Relaxed point defects in Zr6Ga2C (P21/c)

Each is one defect in a periodic cell, named by the atoms that it adds and removes. Nearby atoms may have rearranged, and its site needn't be the most stable one. Unless it was free, the lattice is the bulk crystal's, which may come from another functional.

Mg in place of one Zr atom (C8Ga16MgZr47, net moment 5.8 μB), relaxed in r2SCAN:
72
Lattice="-11.5834 0 0.0138 -5.5952 7.0729 8.7165 22.7737 0 -17.4467" pbc="T T T"
C 16.934 0.013 -17.417
C 22.743 0 -17.443
Zr 10.569 0.178 -15.23
Zr 16.375 0.177 -15.196
Zr 7.546 1.425 -13.493
Zr 13.33 1.419 -13.47
C 19.974 3.529 -13.093
Zr 10.351 2.344 -12.693
Zr 16.123 2.364 -12.701
Ga 8.862 0.794 -10.94
Ga 14.655 0.793 -10.943
Zr 13.546 3.343 -10.87
Ga 10.911 4.319 -10.852
Ga 16.724 4.329 -10.872
Zr 7.771 3.349 -10.841
Zr 4.773 2.111 -9.152
Zr 10.552 2.116 -9.14
Zr 9.429 5.897 -9.13
Zr 15.196 5.86 -9.142
C -0.181 0.004 -8.705
Zr 1.766 1.188 -8.305
Zr 7.556 1.187 -8.317
Zr 6.429 4.955 -8.283
Zr 12.222 4.96 -8.296
Ga 0.259 2.751 -6.577
Ga 6.064 2.756 -6.59
Zr 3.429 3.738 -6.585
Zr 9.226 3.771 -6.596
Zr -0.817 0.19 -6.491
Zr 4.977 0.2 -6.492
Ga 2.334 6.29 -6.486
Ga 8.125 6.317 -6.495
Zr -3.832 1.436 -4.777
Zr 1.95 1.436 -4.778
Zr 0.844 4.716 -4.756
Zr 6.647 4.744 -4.781
C 8.598 3.544 -4.37
C 2.808 3.552 -4.362
Zr 4.758 2.364 -3.968
Zr -1.041 2.346 -3.948
Zr 9.436 5.649 -3.92
Zr 3.641 5.669 -3.937
Ga 3.295 0.774 -2.268
Ga -2.538 0.789 -2.212
Zr 2.194 3.333 -2.163
Zr 0.644 6.863 -2.216
Zr 6.435 6.873 -2.217
Zr -3.638 3.339 -2.141
Ga -0.445 4.3 -2.113
Ga 5.324 4.333 -2.146
Zr -6.614 2.129 -0.445
Zr -0.835 2.074 -0.406
Zr -1.931 5.893 -0.393
Zr 3.852 5.897 -0.407
C 0.016 7.068 0.005
Zr -3.847 1.174 0.401
Zr -4.939 4.959 0.429
Zr 0.868 4.954 0.434
Mg -9.611 1.226 0.45
Ga -11.129 2.743 2.146
Ga -5.342 2.747 2.13
Zr -2.171 3.723 2.126
Zr -7.963 3.765 2.142
Ga -9.045 6.301 2.246
Ga -3.252 6.29 2.234
Zr -10.536 4.711 3.958
Zr -4.746 4.714 3.959
C -8.591 3.551 4.363
Zr -1.958 5.631 4.776
Zr -7.74 5.661 4.798
Zr -10.761 6.875 6.523
Zr -4.93 6.88 6.558

Mg in place of one Ga atom (C8Ga15MgZr48, net moment 6.8 μB), relaxed in r2SCAN:
72
Lattice="-11.5834 0 0.0138 -5.5952 7.0729 8.7165 22.7737 0 -17.4467" pbc="T T T"
Zr 10.556 0.235 -15.24
Zr 16.329 0.21 -15.244
Zr 7.563 1.438 -13.585
Zr 13.337 1.422 -13.503
C 8.396 3.511 -13.052
C 14.177 3.534 -13.06
Zr 10.373 2.365 -12.724
Zr 16.127 2.362 -12.69
Mg 8.866 0.617 -10.982
Ga 14.673 0.785 -10.95
Ga 16.738 4.32 -10.857
Zr 7.78 3.313 -10.817
Zr 13.567 3.338 -10.846
Ga 10.915 4.292 -10.834
Zr 4.732 2.141 -9.121
Zr 10.56 2.111 -9.087
Zr 9.418 5.903 -9.14
Zr 15.226 5.901 -9.148
C -0.208 0 -8.698
C 5.557 0.012 -8.703
Zr 1.758 1.19 -8.293
Zr 7.507 1.155 -8.283
Zr 6.424 4.969 -8.288
Zr 12.21 4.972 -8.3
Ga 0.271 2.773 -6.559
Ga 6.055 2.752 -6.58
Zr 3.409 3.705 -6.611
Zr 9.222 3.754 -6.59
Zr 4.94 0.204 -6.486
Ga 2.338 6.274 -6.536
Ga 8.116 6.299 -6.506
Zr -0.79 0.193 -6.439
Zr -3.83 1.428 -4.777
Zr 1.951 1.431 -4.774
Zr 6.665 4.711 -4.762
Zr 0.864 4.757 -4.741
C -2.977 3.538 -4.356
C 2.801 3.528 -4.378
Zr 3.739 5.582 -4.103
Zr -1.036 2.375 -3.953
Zr 4.757 2.355 -3.967
Zr 9.441 5.655 -3.953
Ga -2.53 0.792 -2.233
Ga 3.25 0.8 -2.242
Zr 0.481 6.923 -2.227
Zr 6.469 6.861 -2.183
Zr -3.63 3.338 -2.137
Zr 2.201 3.387 -2.147
Ga -0.459 4.33 -2.122
Ga 5.309 4.347 -2.149
Zr -6.643 2.124 -0.433
Zr -0.851 2.129 -0.421
Zr -1.98 5.879 -0.38
Zr 3.89 5.817 -0.265
C -5.803 0.006 -0.01
C -0.002 0.015 -0.015
Zr -9.632 1.201 0.4
Zr -3.855 1.182 0.387
Zr -4.93 4.941 0.43
Zr 0.846 4.997 0.415
Ga -11.096 2.784 2.129
Ga -5.343 2.751 2.126
Zr -2.16 3.747 2.143
Zr -7.977 3.706 2.161
Ga -3.282 6.29 2.247
Ga -9.044 6.28 2.269
Zr -10.546 4.716 3.992
Zr -4.733 4.691 3.983
Zr -7.743 5.644 4.801
Zr -1.956 5.641 4.793
Zr -10.763 6.867 6.495
Zr -4.971 6.886 6.497

Mg in place of one C atom (C7Ga16MgZr48, net moment 1.7 μB), relaxed in r2SCAN:
72
Lattice="-11.5834 0 0.0138 -5.5952 7.0729 8.7165 22.7737 0 -17.4467" pbc="T T T"
Zr 16.329 0.209 -15.25
Zr 10.441 0.145 -15.024
Zr 7.556 1.401 -13.483
Zr 13.356 1.432 -13.531
C 14.208 3.525 -13.034
Zr 10.347 2.335 -12.664
Zr 16.134 2.351 -12.623
Ga 8.856 0.773 -10.911
Ga 14.609 0.795 -10.944
Zr 7.791 3.331 -10.891
Zr 13.473 3.32 -10.861
Ga 10.851 4.334 -10.838
Ga 16.8 4.379 -10.8
Zr 4.717 2.06 -9.123
Zr 10.487 2.127 -9.109
Zr 15.145 5.687 -9.056
Zr 9.406 5.995 -9.133
C 11.357 0.01 -8.72
Mg 6.233 6.979 -8.749
Zr 1.714 1.194 -8.342
Zr 7.511 1.161 -8.295
Zr 12.198 4.954 -8.298
Zr 6.591 4.356 -8.233
Ga 7.99 6.379 -6.673
Ga 0.254 2.745 -6.584
Zr 3.394 3.736 -6.557
Zr 9.309 3.859 -6.54
Ga 2.266 6.275 -6.474
Zr -0.789 0.142 -6.45
Zr 4.97 0.057 -6.45
Ga 5.913 2.568 -6.431
Zr 1.986 1.448 -4.858
Zr -3.806 1.457 -4.761
Zr 6.635 4.73 -4.833
Zr 0.784 4.752 -4.776
C 2.777 3.567 -4.376
C 8.584 3.577 -4.364
Zr 9.399 5.709 -3.953
Zr 4.732 2.344 -3.922
Zr -1.033 2.38 -3.917
Zr 3.593 5.669 -3.915
Ga 3.142 0.813 -2.208
Zr 2.088 3.371 -2.225
Ga -0.497 4.393 -2.162
Ga 5.34 4.36 -2.18
Zr 0.625 6.889 -2.224
Zr 6.376 6.914 -2.241
Ga -2.432 0.757 -2.121
Zr -3.649 3.304 -2.149
Zr -6.547 2.113 -0.502
Zr -0.886 2.358 -0.399
Zr 3.831 5.843 -0.381
Zr -1.963 5.895 -0.397
C -0.014 7.049 0.016
Zr -3.782 1.127 0.384
Zr -4.936 4.969 0.404
Zr 0.85 4.96 0.445
Zr -9.191 1.864 0.568
Ga -5.226 2.715 2.082
Zr -2.206 3.763 2.134
Ga -11.267 2.666 2.152
Ga -3.296 6.298 2.204
Zr -7.729 3.883 2.277
Ga -9.059 6.311 2.281
Zr -10.508 4.642 3.931
Zr -4.775 4.683 3.891
C -2.793 3.526 4.342
Zr -1.997 5.665 4.779
Zr -7.783 5.646 4.873
Zr -5.035 6.903 5.961
Zr -10.712 6.841 6.502
C -11.369 7.07 8.705
